Relaxed surfaces of Ag2SnSTe2 (Cmc21)

Miller indices refer to the conventional cell with roughly a = 13.3 Å, b = 7.5 Å, c = 7.0 Å. A slab's termination, or an adsorbate's site, needn't be the most stable one. Unless it was free, the lattice is the bulk crystal's, which may come from another functional.

A (100) slab (8 Ag, 4 S, 4 Sn and 8 Te atoms), relaxed in r2SCAN+rVV10:
24
Lattice="6.9973 0 0 0 7.443 0 0 0 25.474" pbc="T T F"
Te 0.763 1.461 7
Te 4.261 5.982 7
Ag 3.241 0.878 8.002
Ag 6.74 6.565 8.002
Sn 0.016 2.549 9.348
Sn 3.515 4.894 9.348
S 4.47 2.584 9.39
S 0.971 4.859 9.39
Ag 3.516 1.268 11.315
Ag 0.017 6.175 11.315
Te 0.796 1.357 11.656
Te 4.294 6.086 11.656
Te 4.294 2.365 13.818
Te 0.796 5.078 13.818
Ag 0.017 2.453 14.159
Ag 3.516 4.99 14.159
S 0.971 1.138 16.084
Sn 3.515 1.173 16.126
Sn 0.016 6.27 16.126
S 4.47 6.305 16.084
Ag 6.74 2.844 17.472
Ag 3.241 4.599 17.472
Te 4.261 2.26 18.474
Te 0.763 5.183 18.474

A (100) slab (12 Ag, 6 S, 6 Sn and 12 Te atoms), relaxed in r2SCAN+rVV10 with the first 12 atoms held:
36
Lattice="6.9973 0 0 0 7.443 0 0 0 32.0686" pbc="T T F"
Te 4.249 2.403 13.795
Te 0.75 5.04 13.795
Ag 6.957 2.432 14.138
Ag 3.458 5.011 14.138
S 0.936 1.094 16.034
Sn 3.452 1.178 16.034
S 4.435 6.349 16.034
Sn 6.951 6.265 16.034
Ag 6.957 2.432 17.93
Ag 3.458 5.011 17.93
Te 4.249 2.403 18.274
Te 0.75 5.04 18.274
Te 0.73 1.452 6.971
Te 4.229 5.991 6.971
Ag 3.216 0.893 7.969
Ag 6.715 6.55 7.969
Sn 6.983 2.54 9.318
Sn 3.485 4.903 9.318
S 4.44 2.593 9.363
S 0.942 4.85 9.363
Ag 3.496 1.28 11.293
Ag 6.994 6.163 11.293
Te 0.771 1.347 11.625
Te 4.269 6.096 11.625
Te 0.771 1.347 20.444
Te 4.269 6.096 20.444
Ag 3.496 1.28 20.776
Ag 6.994 6.163 20.776
S 4.44 2.593 22.705
S 0.942 4.85 22.705
Sn 6.983 2.54 22.75
Sn 3.485 4.903 22.75
Ag 3.216 0.893 24.099
Ag 6.715 6.55 24.099
Te 0.73 1.452 25.097
Te 4.229 5.991 25.097
